Relaxed point defects in BiInCs2S4 (P2/c)

Each is one defect in a periodic cell, named by the atoms that it adds and removes. Nearby atoms may have rearranged, and its site needn't be the most stable one. Unless it was free, the lattice is the bulk crystal's, which may come from another functional.

One interstitial In atom (Bi6Cs12In7S24, charge +3), loosely relaxed in r2SCAN+rVV10:
49
Lattice="1.9885 8.142 -6.6944 8.3448 -8.142 0.0091 -6.3563 -8.142 -6.7035" pbc="T T T"
Cs -0.669 -5.116 -11.775
Cs -0.916 -0.9 -11.754
Bi 3.251 -7.489 -11.576
S -3.762 -4.995 -10.327
S -3.881 -1.202 -10.227
S 4.671 -5.386 -9.916
S 1.302 -7.108 -9.772
S 1.334 -3.188 -9.799
S 1.44 1.071 -9.81
In 2.592 -13.226 -8.746
Cs -1.622 -3.063 -8.461
Cs -1.818 -6.955 -8.442
Cs 6.657 -3.095 -8.439
Bi 2.392 -9.187 -8.303
In 2.542 -5.086 -8.296
Bi 2.527 -1.061 -8.276
Cs -1.551 0.809 -8.275
In 2.526 3.034 -8.346
S 3.82 -11.285 -6.979
S 3.622 -7.073 -6.931
S 3.661 1.072 -6.894
S -4.818 -6.725 -6.833
S 3.583 -3.176 -6.798
S 3.515 4.976 -6.809
S 0.471 3.063 -6.676
S 0.094 -8.953 -6.617
S 0.563 -4.993 -6.606
S 0.446 -1.222 -6.453
S 8.652 -1.232 -6.504
S 0.498 -12.79 -6.4
In 2.786 -12.855 -5.504
Cs 5.701 -5.125 -5.083
Bi 1.513 0.994 -5.08
In 1.442 4.938 -5.13
In 0.731 -10.629 -4.974
Cs 5.685 -9.175 -5.01
Bi 1.546 -6.985 -4.999
Cs -2.244 -5.095 -5.001
In 1.611 -3.083 -5.004
Cs 5.619 -1.087 -4.988
S 2.543 -9.454 -3.712
S 2.638 -1.12 -3.501
S 2.546 -5.004 -3.433
S 7.819 -3.179 -3.28
S 7.727 -7.049 -3.179
S -0.451 -3.071 -3.197
Cs 4.7 -7.133 -1.693
Cs 4.68 -3.091 -1.719
Bi 0.532 -1.134 -1.721

One interstitial In atom (Bi6Cs12In7S24, charge +1), relaxed in r2SCAN+rVV10:
49
Lattice="1.9885 8.142 -6.6944 8.3448 -8.142 0.0091 -6.3563 -8.142 -6.7035" pbc="T T T"
Cs -0.664 -5.077 -11.805
Bi 3.461 -7.08 -11.731
Cs -0.96 -1.377 -11.578
S -3.926 -4.928 -10.246
S -3.837 -1.148 -10.178
S 4.431 -5.001 -10.079
S 1.327 -6.992 -9.879
S 1.448 -3.15 -9.915
S 1.462 1.15 -9.85
Cs -1.911 -7.097 -8.903
Cs -1.621 0.988 -8.487
In 2.453 -13.195 -8.387
Bi 2.429 -9.188 -8.397
In 2.468 -5.078 -8.39
In 2.508 3.097 -8.367
Cs -1.741 -3.221 -8.269
Cs 6.662 -3.077 -8.262
Bi 2.51 -1.111 -8.346
S -4.736 -6.973 -6.947
S 3.741 -7.019 -6.918
S 3.609 1.127 -6.895
S 3.427 -11.227 -6.836
S 3.509 -3.152 -6.794
S 3.46 4.986 -6.835
S 0.451 -13.143 -6.591
S 0.574 -5.041 -6.557
S 0.384 -1.153 -6.586
S 0.439 3.113 -6.64
S 8.711 -1.112 -6.495
S 0.351 -9.255 -6.366
In -1.026 -7.038 -5.758
Cs 5.778 -9.133 -5.055
Cs 5.655 -1.04 -5.064
Bi 1.46 1.076 -5.092
In 1.422 5.081 -5.054
In 1.453 -11.249 -4.995
Cs 5.71 -5.036 -5.014
In 1.499 -3.082 -5.02
Bi 1.968 -7.112 -4.874
Cs -3.057 -4.715 -4.819
S 2.579 -1.188 -3.614
S 2.773 -9.329 -3.511
S 2.64 -4.974 -3.391
S -0.496 -3.169 -3.276
S 7.696 -7.003 -3.168
S 7.766 -3.101 -3.234
Bi 0.494 -1.034 -1.711
Cs 4.714 -7.111 -1.62
Cs 4.692 -2.956 -1.623

One interstitial In atom (Bi6Cs12In7S24, charge +2, atomic moments summing to 0.7 μB), loosely relaxed in r2SCAN+rVV10:
49
Lattice="1.9885 8.142 -6.6944 8.3448 -8.142 0.0091 -6.3563 -8.142 -6.7035" pbc="T T T"
Cs -0.599 -5.091 -11.778
Bi 3.303 -7.469 -11.683
Cs -0.834 -0.93 -11.732
S -3.825 -5.063 -10.26
S -3.833 -1.225 -10.24
S 4.644 -5.414 -9.984
S 1.305 -7.092 -9.788
S 1.406 -3.144 -9.838
S 1.412 1.124 -9.794
In 2.422 -13.356 -8.713
Cs -1.578 -3.095 -8.526
Cs -1.802 -7 -8.385
Cs 6.627 -3.139 -8.446
Bi 2.448 -9.212 -8.343
In 2.536 -5.096 -8.343
Cs -1.592 0.825 -8.274
In 2.506 3.067 -8.335
Bi 2.51 -0.985 -8.207
S 3.855 -11.334 -7.083
S 3.611 -7.055 -6.91
S 3.666 1.117 -6.866
S 0.45 -13.322 -6.812
S -4.812 -6.767 -6.767
S 3.566 -3.16 -6.802
S 3.523 4.969 -6.785
S 0.19 -9.015 -6.559
S 0.533 -4.954 -6.611
S 0.463 3.074 -6.643
S 8.674 -1.279 -6.535
S 0.39 -1.216 -6.455
In 2.497 -12.666 -5.573
Bi 1.511 0.997 -5.064
In 1.464 4.934 -5.074
Cs 5.635 -9.226 -5.039
Bi 1.536 -6.901 -4.992
Cs -2.366 -5.069 -4.989
Cs 5.674 -5.124 -5.047
In 1.585 -3.058 -5.007
Cs 5.648 -1.069 -5.01
In 1.05 -10.444 -4.766
S 2.655 -1.122 -3.509
S 2.658 -9.093 -3.44
S 2.546 -4.951 -3.423
S 7.702 -7.17 -3.27
S 7.811 -3.188 -3.285
S -0.463 -3.076 -3.191
Cs 4.693 -7.165 -1.706
Cs 4.712 -3.056 -1.664
Bi 0.533 -1.134 -1.703

S in place of one Cs atom (Bi6Cs11In6S25, charge +1), loosely relaxed in r2SCAN+rVV10:
48
Lattice="1.9885 8.142 -6.6944 8.3448 -8.142 0.0091 -6.3563 -8.142 -6.7035" pbc="T T T"
Bi 3.416 -7.102 -11.661
Cs -0.608 -0.929 -11.692
Cs -0.714 -5.099 -11.635
S -3.709 -1.103 -10.29
S -3.912 -4.96 -10.076
S 4.338 -5.046 -10.074
S 1.382 -3.12 -9.888
S 1.414 1.226 -9.892
S 1.331 -7.153 -9.76
In 2.25 -13.192 -8.614
Cs 6.767 -3.224 -8.601
Cs -1.62 1.083 -8.511
Bi 2.522 -9.062 -8.412
Bi 2.503 -0.987 -8.376
In 2.559 3.046 -8.357
Cs -1.665 -7.057 -8.218
In 2.517 -4.973 -8.248
Cs -1.708 -3.078 -8.24
S 3.682 -7.026 -6.922
S 3.653 1.127 -6.874
S 3.6 -3.066 -6.81
S 3.573 4.98 -6.781
S -4.652 -6.705 -6.729
S 0.478 -13.16 -6.638
S 3.557 -11.537 -6.554
S 0.564 -4.962 -6.56
S 8.75 -1.186 -6.551
S 0.528 3.134 -6.605
S 0.475 -9.316 -6.481
S 0.408 -1.095 -6.482
S -3.664 -5.014 -6
Cs 5.709 -5.082 -5.081
Cs 5.69 -1.032 -5.082
Cs 5.712 -9.229 -5.029
Bi 1.552 -7.061 -4.987
In 1.62 -3.046 -5.042
Bi 1.522 1.041 -5.039
In 1.507 5.062 -5.043
In 1.379 -11.24 -4.878
S 2.638 -9.297 -3.522
S 2.695 -1.109 -3.538
S 2.586 -4.986 -3.442
S 7.79 -3.06 -3.277
S 7.7 -7.091 -3.166
S -0.419 -3.076 -3.227
Cs 4.673 -7.161 -1.676
Cs 4.705 -3.041 -1.656
Bi 0.544 -1.208 -1.718

S in place of one Cs atom (Bi6Cs11In6S25, charge +3), loosely relaxed in r2SCAN+rVV10:
48
Lattice="1.9885 8.142 -6.6944 8.3448 -8.142 0.0091 -6.3563 -8.142 -6.7035" pbc="T T T"
Bi 3.384 -7.14 -11.772
Cs -0.74 -5.052 -11.727
Cs -0.732 -0.9 -11.666
S 4.633 -5.03 -10.348
S -3.793 -1.137 -10.252
S -3.922 -5.029 -10.193
S 1.296 1.465 -9.954
S 1.475 -3.234 -9.926
S 1.305 -7.008 -9.833
In 2.73 -5.182 -8.729
In 2.392 -13.189 -8.433
Bi 2.475 -9.309 -8.427
Cs -1.783 -3.137 -8.389
Cs 6.608 -3.1 -8.447
Cs -1.742 1.056 -8.425
Cs -1.756 -7.051 -8.303
Bi 2.412 -1.243 -8.326
In 2.733 3.132 -8.095
S -4.83 -7.104 -6.966
S 3.481 -11.382 -6.857
S 3.536 -6.922 -6.922
S 3.404 -3.202 -6.901
S 3.601 1.063 -6.895
S 3.525 5.146 -6.755
S 0.528 3.181 -6.669
S 0.405 -13.185 -6.641
S 0.355 -9.264 -6.455
S 0.391 -1.288 -6.476
S 8.66 -1.13 -6.531
S -0.004 -4.957 -6.09
In 1.482 -11.303 -5.149
Cs 5.614 -9.297 -5.125
Bi 1.624 -7.291 -5.07
Cs 5.669 -5.053 -5.038
Cs 5.65 -1 -5.03
Bi 1.454 1.104 -5.027
In 1.463 5.078 -5.033
In 1.679 -2.929 -4.903
S -1.209 -5.023 -4.444
S 2.579 -9.286 -3.607
S 2.617 -1.034 -3.495
S 2.453 -4.922 -3.43
S -0.649 -3.346 -3.326
S 7.77 -3.109 -3.284
S 7.656 -7.007 -3.186
Cs 4.631 -7.117 -1.723
Cs 4.668 -3.011 -1.644
Bi 0.443 -0.889 -1.618

S in place of one Cs atom (Bi6Cs11In6S25, charge -1), loosely relaxed in r2SCAN+rVV10:
48
Lattice="1.9885 8.142 -6.6944 8.3448 -8.142 0.0091 -6.3563 -8.142 -6.7035" pbc="T T T"
Bi 3.394 -7.141 -11.764
Cs -0.687 -0.895 -11.706
Cs -0.728 -5.084 -11.603
S -3.757 -1.125 -10.278
S 4.315 -5.096 -10.118
S -3.852 -5.001 -10.101
S 1.406 -3.075 -9.92
S 1.437 1.178 -9.891
S 1.235 -7.128 -9.712
Cs 6.822 -3.297 -8.803
Cs -1.625 1.074 -8.557
In 2.417 -13.316 -8.375
Bi 2.482 -9.092 -8.392
Bi 2.538 -1.004 -8.392
In 2.567 3.094 -8.409
In 2.503 -5.028 -8.306
Cs -1.68 -3.033 -8.303
Cs -1.8 -6.917 -8.03
S 3.701 -7.027 -6.924
S 3.67 1.154 -6.892
S -4.886 -7.088 -6.846
S 3.61 -3.09 -6.817
S 3.552 5.003 -6.766
S 0.343 -13.199 -6.59
S 3.474 -11.552 -6.62
S 0.601 -4.958 -6.586
S 0.521 3.115 -6.624
S 0.408 -9.287 -6.472
S 8.656 -1.273 -6.545
S 0.444 -1.084 -6.522
S -3.254 -4.199 -5.641
Cs 5.734 -9.147 -5.071
Cs 5.76 -5.053 -5.102
Bi 1.566 -7.079 -5.005
In 1.608 -3.06 -5.023
Cs 5.68 -1.055 -5.016
Bi 1.54 1.054 -5.035
In 1.484 5.024 -5.005
In 1.386 -11.269 -4.941
S 2.663 -9.306 -3.568
S 2.657 -5.026 -3.455
S 2.686 -1.082 -3.499
S -0.394 -3.205 -3.334
S 7.717 -7.052 -3.175
S 7.835 -3.161 -3.174
Cs 4.688 -7.217 -1.694
Bi 0.492 -1.136 -1.689
Cs 4.692 -3.03 -1.644

S in place of one Cs atom (Bi6Cs11In6S25, charge -3), relaxed in r2SCAN+rVV10:
48
Lattice="1.9885 8.142 -6.6944 8.3448 -8.142 0.0091 -6.3563 -8.142 -6.7035" pbc="T T T"
Bi 3.464 -7.07 -11.711
Cs -0.722 -5.068 -11.692
Cs -0.76 -1.016 -11.565
S -3.803 -1.11 -10.189
S 4.446 -5.012 -10.125
S -3.722 -4.849 -10.099
S 1.238 -7.07 -9.919
S 1.354 -3.16 -9.884
S 1.256 1.142 -9.788
Cs 6.814 -2.876 -8.724
In 2.507 -13.179 -8.368
Bi 2.359 -9.209 -8.4
In 2.382 -5.056 -8.376
Bi 2.488 -1.058 -8.368
In 2.567 3.046 -8.381
Cs -1.714 -6.999 -8.321
Cs -1.791 0.905 -8.094
Cs -1.9 -2.719 -7.875
S 3.376 -6.972 -7
S 3.75 1.137 -7.006
S 3.295 -11.332 -6.824
S -4.663 -7.013 -6.754
S 3.574 -3.186 -6.821
S 3.601 5.035 -6.755
S 0.333 -13.24 -6.582
S 0.386 -4.905 -6.59
S 0.532 3.146 -6.597
S 0.181 -9.307 -6.542
S 8.79 -1.162 -6.546
S 0.521 -1.052 -6.364
Cs 5.725 -1.081 -5.188
Cs 5.698 -5.477 -5.09
In 1.365 -11.261 -5.025
S 5.67 -9.119 -4.971
Bi 1.406 -7.131 -5.044
Cs -2.702 -4.74 -4.983
In 1.577 -3.078 -5.036
Bi 1.6 1.066 -5.006
In 1.512 5.052 -5.005
S 2.46 -9.295 -3.668
S 2.592 -5.111 -3.547
S 2.789 -1.103 -3.514
S 7.746 -3.157 -3.36
S -0.305 -3.194 -3.166
S 7.948 -6.929 -3.08
Cs 4.812 -7.38 -2.067
Cs 4.686 -3.226 -1.76
Bi 0.607 -1.066 -1.661

S in place of one Cs atom (Bi6Cs11In6S25, charge +2, atomic moments summing to 0.6 μB), loosely relaxed in r2SCAN+rVV10:
48
Lattice="1.9885 8.142 -6.6944 8.3448 -8.142 0.0091 -6.3563 -8.142 -6.7035" pbc="T T T"
Bi 3.419 -7.095 -11.667
Cs -0.617 -0.932 -11.688
Cs -0.71 -5.106 -11.638
S -3.723 -1.092 -10.296
S -3.922 -4.974 -10.086
S 4.339 -5.039 -10.085
S 1.387 -3.118 -9.881
S 1.433 1.227 -9.906
S 1.352 -7.154 -9.77
In 2.239 -13.189 -8.612
Cs 6.77 -3.203 -8.598
Cs -1.618 1.089 -8.515
Bi 2.525 -9.072 -8.419
Bi 2.509 -0.988 -8.369
In 2.562 3.044 -8.354
In 2.509 -4.973 -8.253
Cs -1.667 -7.06 -8.225
Cs -1.708 -3.086 -8.25
S 3.648 -7.019 -6.907
S 3.638 1.125 -6.861
S 3.593 -3.074 -6.818
S 3.572 4.972 -6.791
S -4.658 -6.705 -6.718
S 0.474 -13.149 -6.618
S 3.555 -11.54 -6.566
S 0.532 3.133 -6.598
S 0.475 -9.29 -6.462
S 0.562 -4.986 -6.537
S 8.77 -1.169 -6.526
S 0.424 -1.098 -6.482
S -3.69 -5.021 -5.991
Cs 5.719 -5.085 -5.085
Cs 5.691 -1.032 -5.085
Cs 5.721 -9.229 -5.031
Bi 1.548 -7.063 -4.982
In 1.621 -3.05 -5.04
Bi 1.52 1.042 -5.038
In 1.514 5.059 -5.044
In 1.371 -11.233 -4.877
S 2.69 -1.109 -3.555
S 2.63 -9.28 -3.55
S 2.589 -5.006 -3.461
S 7.794 -3.058 -3.273
S 7.708 -7.086 -3.164
S -0.407 -3.083 -3.22
Cs 4.675 -7.16 -1.664
Cs 4.704 -3.046 -1.658
Bi 0.558 -1.206 -1.724

S in place of one Cs atom (Bi6Cs11In6S25, charge -2, atomic moments summing to 0.6 μB), relaxed in r2SCAN+rVV10:
48
Lattice="1.9885 8.142 -6.6944 8.3448 -8.142 0.0091 -6.3563 -8.142 -6.7035" pbc="T T T"
Bi 3.469 -7.076 -11.712
Cs -0.717 -5.068 -11.697
Cs -0.758 -1.006 -11.608
S -3.799 -1.116 -10.203
S 4.443 -5.013 -10.122
S -3.747 -4.873 -10.091
S 1.266 -7.048 -9.906
S 1.36 -3.151 -9.89
S 1.262 1.148 -9.783
Cs 6.786 -2.928 -8.65
In 2.506 -13.19 -8.371
Bi 2.363 -9.211 -8.397
In 2.402 -5.06 -8.377
Bi 2.49 -1.05 -8.375
In 2.548 3.06 -8.381
Cs -1.704 -7.017 -8.33
Cs -1.784 0.926 -8.147
Cs -1.861 -2.779 -7.98
S 3.403 -6.998 -6.965
S 3.735 1.128 -7
S 3.313 -11.318 -6.811
S -4.677 -6.979 -6.786
S 3.575 -3.178 -6.831
S 3.585 5.013 -6.767
S 0.368 -13.23 -6.602
S 0.411 -4.913 -6.6
S 0.524 3.143 -6.606
S 0.2 -9.301 -6.541
S 8.783 -1.164 -6.535
S 0.518 -1.067 -6.368
Bi 1.392 -7.118 -5.054
Cs 5.693 -5.391 -5.08
Cs 5.726 -1.082 -5.143
In 1.358 -11.259 -5.03
S 5.653 -9.122 -4.978
Cs -2.706 -4.798 -4.97
In 1.589 -3.082 -5.026
Bi 1.607 1.071 -4.998
In 1.508 5.046 -5.01
S 2.475 -9.295 -3.666
S 2.567 -5.095 -3.528
S 2.774 -1.107 -3.52
S 7.764 -3.181 -3.327
S -0.335 -3.158 -3.193
S 7.922 -6.962 -3.106
Cs 4.794 -7.322 -1.977
Cs 4.678 -3.201 -1.74
Bi 0.606 -1.066 -1.655

S in place of one Bi atom (Bi5Cs12In6S25, charge +1), loosely relaxed in r2SCAN+rVV10:
48
Lattice="1.9885 8.142 -6.6944 8.3448 -8.142 0.0091 -6.3563 -8.142 -6.7035" pbc="T T T"
Cs -0.784 -5.02 -11.712
Cs -0.826 -0.992 -11.71
S 3.218 -6.44 -11.477
S 4.416 -5.148 -10.342
S -3.777 -5.022 -10.246
S -3.779 -1.222 -10.187
S 1.632 -6.843 -10.139
S 1.503 -3.161 -9.911
S 1.358 1.12 -9.857
In 2.685 -13.33 -8.497
Bi 2.575 -9.328 -8.464
Cs -1.658 -7.169 -8.491
Cs 6.711 -3.203 -8.437
Cs -1.705 -3.115 -8.35
Cs -1.691 0.955 -8.409
In 2.461 3.104 -8.389
Bi 2.492 -1.006 -8.336
In 2.46 -4.948 -8.207
S -4.714 -6.956 -6.953
S 3.582 -6.972 -6.981
S 3.626 1.123 -6.89
S 3.398 -11.265 -6.796
S 3.553 -3.113 -6.78
S 3.509 5.001 -6.821
S 0.453 -5.035 -6.597
S 0.479 3.085 -6.596
S 0.234 -9.262 -6.507
S 0.39 -1.171 -6.521
S 8.671 -1.196 -6.524
S 0.479 -13.293 -6.251
Cs -2.657 -5.091 -5.086
In 1.476 5.11 -5.08
In 1.408 -10.951 -5.016
Cs 5.696 -9.15 -5.045
Bi 1.476 -7.071 -5.029
Cs 5.668 -5.103 -5.032
Cs 5.727 -1.069 -5.005
Bi 1.515 1.02 -5.033
In 1.509 -3.041 -4.93
S 2.677 -9.283 -3.53
S 2.508 -5.04 -3.471
S 2.679 -1.159 -3.529
S -0.526 -3.14 -3.27
S 7.821 -3.271 -3.163
S 7.693 -7.017 -3.144
Cs 4.702 -7.166 -1.631
Cs 4.655 -3.201 -1.636
Bi 0.445 -0.993 -1.569

S in place of one Bi atom (Bi5Cs12In6S25, charge +2, atomic moments summing to 0.6 μB), loosely relaxed in r2SCAN+rVV10:
48
Lattice="1.9885 8.142 -6.6944 8.3448 -8.142 0.0091 -6.3563 -8.142 -6.7035" pbc="T T T"
Cs -0.776 -4.967 -11.722
Cs -0.795 -0.993 -11.693
S 3.2 -6.433 -11.464
S 4.406 -5.149 -10.339
S -3.766 -5.026 -10.247
S -3.787 -1.229 -10.203
S 1.618 -6.838 -10.135
S 1.508 -3.155 -9.889
S 1.364 1.137 -9.845
In 2.698 -13.314 -8.506
Bi 2.578 -9.336 -8.46
Cs -1.619 -7.168 -8.495
Cs 6.681 -3.211 -8.421
Cs -1.701 0.948 -8.4
In 2.463 3.09 -8.384
Cs -1.702 -3.104 -8.343
Bi 2.49 -1.014 -8.333
In 2.451 -4.948 -8.195
S -4.731 -7.022 -6.999
S 3.565 -6.98 -6.991
S 3.627 1.134 -6.872
S 3.5 5.056 -6.869
S 3.398 -11.298 -6.806
S 3.558 -3.111 -6.769
S 0.445 -5.024 -6.573
S 8.731 -1.183 -6.568
S 0.489 3.099 -6.586
S 0.247 -9.265 -6.508
S 0.393 -1.165 -6.516
S 0.477 -13.29 -6.243
Cs 5.676 -9.152 -5.062
Cs -2.667 -5.107 -5.086
Bi 1.525 1.025 -5.053
In 1.487 5.102 -5.07
In 1.405 -10.957 -5.012
Bi 1.477 -7.082 -5.032
Cs 5.653 -5.141 -5.031
In 1.509 -3.047 -4.955
Cs 5.734 -1.063 -5.017
S 2.67 -9.289 -3.526
S 2.486 -5.027 -3.466
S 2.63 -1.168 -3.492
S 7.821 -3.277 -3.186
S -0.519 -3.094 -3.234
S 7.714 -7.049 -3.104
Cs 4.679 -7.16 -1.634
Cs 4.685 -3.197 -1.645
Bi 0.448 -0.996 -1.596

S in place of one In atom (Bi6Cs12In5S25, charge +1), relaxed in r2SCAN+rVV10:
48
Lattice="1.9885 8.142 -6.6944 8.3448 -8.142 0.0091 -6.3563 -8.142 -6.7035" pbc="T T T"
Bi 3.485 -7.081 -11.718
Cs -0.727 -5.117 -11.707
Cs -0.704 -1.029 -11.737
S 4.468 -4.844 -10.254
S -3.738 -1.121 -10.228
S -3.842 -5.008 -10.116
S 1.546 -3.155 -10.108
S 1.367 1.13 -9.873
S 1.36 -7.027 -9.809
In 2.489 -5.053 -8.382
Cs -1.684 -3.071 -8.376
Cs 6.679 -3.06 -8.356
Bi 2.478 -1.061 -8.393
Cs -1.676 1.071 -8.413
In 2.479 3.079 -8.377
In 2.489 -13.2 -8.348
Bi 2.485 -9.194 -8.34
Cs -1.693 -7.179 -8.335
S -4.744 -6.993 -6.888
S 3.644 -6.977 -6.925
S 3.602 1.093 -6.922
S 3.495 -3.14 -6.824
S 3.508 4.988 -6.79
S 3.42 -11.277 -6.626
S 0.47 -5.011 -6.617
S 0.475 3.136 -6.587
S 0.498 -13.026 -6.487
S 0.367 -1.125 -6.524
S 8.709 -1.104 -6.469
S 0.406 -9.451 -6.406
S 1.495 -11.247 -5.016
Cs 5.679 -9.136 -5.022
Bi 1.495 -7.092 -5.046
Cs -2.656 -5.064 -5.033
Cs 5.671 -5.044 -5.021
In 1.495 -3.079 -5.03
Cs 5.663 -1.041 -5.003
Bi 1.485 1.054 -5.01
In 1.498 5.053 -5.013
S 2.568 -9.447 -3.667
S 2.507 -5.041 -3.466
S 2.621 -1.145 -3.543
S -0.51 -3.131 -3.256
S 7.847 -3.144 -3.208
S 7.698 -6.995 -3.116
Cs 4.665 -7.134 -1.668
Cs 4.658 -3.101 -1.675
Bi 0.502 -1.066 -1.668

Cs in place of one S atom (Bi6Cs13In6S23, charge +1), relaxed in r2SCAN+rVV10:
48
Lattice="1.9885 8.142 -6.6944 8.3448 -8.142 0.0091 -6.3563 -8.142 -6.7035" pbc="T T T"
Bi 3.564 -7.169 -11.813
Cs -0.666 -5.07 -11.694
Cs -0.606 -1.041 -11.713
S -3.656 -1.17 -10.251
S 4.491 -4.939 -10.163
S 1.311 -7.289 -10.115
S -3.804 -5.014 -10.079
S 1.407 1.29 -10.015
S 1.535 -3.151 -9.925
In 2.322 -5.454 -8.852
Bi 2.371 -0.644 -8.641
Cs -1.651 1.205 -8.571
Bi 2.556 -9.32 -8.38
Cs -1.698 -7.232 -8.428
In 2.546 -13.244 -8.345
Cs -1.577 -3.055 -8.323
In 2.526 3.155 -8.226
Cs 6.457 -3.084 -8.086
S 3.757 -6.784 -6.988
S 0.591 -5.265 -7
S -4.64 -7.051 -6.872
S 3.649 1.112 -6.899
S 3.556 -11.296 -6.816
S 0.364 -0.743 -6.842
S 3.586 5.006 -6.719
S 0.533 -13.188 -6.623
S 0.443 -9.297 -6.526
S 0.494 3.132 -6.462
Cs 3.129 -3.192 -6.414
S 8.759 -1.118 -6.43
Bi 1.665 -6.992 -5.2
Cs 5.73 -9.14 -5.111
Cs -2.628 -4.978 -5.114
In 1.522 -11.18 -5.026
Cs 5.728 -1.026 -4.96
Bi 1.517 1.002 -4.993
In 1.58 5.019 -4.958
Cs 5.846 -5.218 -4.807
In 0.601 -3.051 -4.619
S 2.729 -9.253 -3.592
S 2.627 -1.185 -3.534
S 2.469 -4.999 -3.399
S 7.856 -3.118 -3.195
S 7.77 -7.09 -3.089
S -1.024 -3.15 -2.632
Cs 4.702 -7.165 -1.653
Cs 4.671 -3.103 -1.63
Bi 0.536 -1.059 -1.578

Cs in place of one S atom (Bi6Cs13In6S23, charge +3), loosely relaxed in r2SCAN+rVV10:
48
Lattice="1.9885 8.142 -6.6944 8.3448 -8.142 0.0091 -6.3563 -8.142 -6.7035" pbc="T T T"
Bi 3.536 -7.155 -11.768
Cs -0.704 -5.085 -11.724
Cs -0.646 -1.065 -11.692
S -3.71 -1.168 -10.253
S -3.847 -5.058 -10.096
S 4.477 -4.983 -10.081
S 1.235 -7.265 -10.008
S 1.5 -3.2 -9.889
S 1.339 1.283 -9.893
In 2.229 -5.419 -8.81
Bi 2.4 -0.651 -8.646
Bi 2.516 -9.33 -8.354
Cs -1.703 -7.18 -8.359
Cs -1.69 -3.088 -8.391
Cs 6.767 -3.071 -8.381
Cs -1.696 0.988 -8.373
In 2.503 -13.23 -8.332
In 2.53 3.172 -8.254
S 3.6 -6.735 -6.966
S 3.626 1.106 -6.964
S -4.703 -7.067 -6.862
S 3.517 -11.3 -6.767
Cs 3.511 -3.207 -6.751
S 3.556 5.008 -6.752
S 0.509 -13.182 -6.595
S 0.541 -4.924 -6.645
S 0.426 -9.263 -6.469
S 0.377 -1.197 -6.452
S 8.789 -1.124 -6.508
S 0.496 3.14 -6.545
Bi 1.574 -6.963 -5.169
Cs -2.714 -5.07 -5.091
In 1.475 -11.246 -5.007
Cs 5.602 -9.13 -5.049
Cs 5.815 -1.006 -5.027
Bi 1.505 1.012 -4.972
In 1.574 5.015 -4.966
Cs 5.903 -5.218 -4.845
In 0.998 -2.973 -4.694
S 2.672 -1.224 -3.661
S 2.596 -9.223 -3.488
S 2.446 -4.847 -3.529
S 7.854 -3.116 -3.195
S 7.778 -7.083 -3.096
S -0.757 -3.14 -3.049
Cs 4.696 -7.061 -1.687
Cs 4.701 -3.061 -1.616
Bi 0.542 -1.019 -1.577

Cs in place of one S atom (Bi6Cs13In6S23, charge -1), loosely relaxed in r2SCAN+rVV10:
48
Lattice="1.9885 8.142 -6.6944 8.3448 -8.142 0.0091 -6.3563 -8.142 -6.7035" pbc="T T T"
Cs -0.672 -0.785 -11.837
Bi 3.443 -7.081 -11.749
Cs -0.653 -4.985 -11.62
S 4.499 -4.99 -10.351
S -3.665 -1.116 -10.262
S 1.136 -7.431 -10.125
S -3.86 -4.946 -10.102
S 1.322 -2.709 -10.075
S 1.328 1.248 -9.724
Cs 7.31 -3.083 -8.68
In 1.813 -5.457 -8.486
Cs -1.861 1.176 -8.465
Bi 2.506 -9.247 -8.362
Cs -1.733 -7.103 -8.423
Bi 2.141 -0.792 -8.391
In 2.46 -13.174 -8.327
Cs -1.589 -3.122 -8.285
In 2.665 3.142 -8.28
Cs 4.141 -3.526 -7.555
S -4.765 -6.943 -6.899
S 3.528 -11.256 -6.811
S 3.648 -7.041 -6.727
S 3.613 1.173 -6.728
S 3.598 5.045 -6.736
S 0.425 -13.115 -6.583
S 0.09 -0.757 -6.632
S 0.441 -9.28 -6.532
S 8.705 -1.219 -6.47
S 0.498 3.193 -6.544
S 0.042 -5.401 -6.286
In 1.619 -3.154 -5.166
Cs 5.546 -1.202 -5.057
In 1.476 -11.138 -4.975
Cs 5.616 -9.192 -4.997
Cs -2.823 -5.04 -4.991
Bi 1.484 1.093 -4.957
In 1.529 5.089 -4.985
Bi 1.562 -7.106 -4.946
Cs 5.793 -5.225 -4.81
S 2.682 -0.932 -3.405
S 2.666 -9.37 -3.347
S 2.674 -5.212 -3.262
S -0.255 -3.156 -3.325
S 7.814 -3.138 -3.19
S 7.678 -7.061 -3.045
Bi 0.595 -1.032 -1.683
Cs 4.665 -3.021 -1.643
Cs 4.671 -7.22 -1.47

Cs in place of one S atom (Bi6Cs13In6S23, charge -3), loosely relaxed in r2SCAN+rVV10:
48
Lattice="1.9885 8.142 -6.6944 8.3448 -8.142 0.0091 -6.3563 -8.142 -6.7035" pbc="T T T"
Cs -0.671 -5.307 -11.955
Bi 3.581 -7.124 -11.888
S 1.205 -2.981 -10.588
S 4.418 -4.863 -10.405
S -3.454 -0.987 -10.32
S -3.65 -4.936 -10.196
S 1.36 0.841 -10.102
S 1.408 -6.966 -9.934
Bi 2.239 -1.146 -8.824
In 2.387 -4.835 -8.653
In 2.605 -13.187 -8.497
Cs -1.558 1.382 -8.521
Bi 2.686 -9.089 -8.434
Cs -1.478 -2.977 -8.423
In 2.869 2.752 -8.261
Cs -1.38 -6.658 -8.16
Cs 5.468 -3.011 -7.919
S -4.713 -6.828 -7.003
S 3.837 0.621 -6.987
S 3.622 -11.232 -6.936
S 3.79 -6.971 -6.937
S 0.493 -13.249 -6.818
S 0.48 -9.22 -6.841
S 0.325 -0.789 -6.761
S 3.741 4.961 -6.773
S 0.627 3.074 -6.48
S 8.844 -1.267 -6.394
S 0.128 -4.684 -5.781
Cs -2.663 -8.974 -5.507
Cs 2.717 -2.864 -5.526
In 1.464 -11.191 -5.353
Cs 5.706 -9.131 -5.213
Bi 1.724 -6.982 -5.069
Bi 1.614 1.046 -5.095
Cs -2.947 -5.173 -4.997
Cs 6.046 -5.242 -4.979
In 1.703 5.056 -5.048
Cs 5.978 -0.987 -4.71
S 2.557 -9.329 -3.795
In -0.018 -3.542 -3.461
S 3.176 -5.538 -3.432
S 7.981 -3.147 -3.267
S -0.411 1.007 -3.259
S 3.133 -0.719 -3.067
S -2.336 -3.076 -2.801
Bi 0.848 -1.201 -1.817
Cs 4.993 -7.706 -1.75
Cs 4.738 -3.228 -1.681
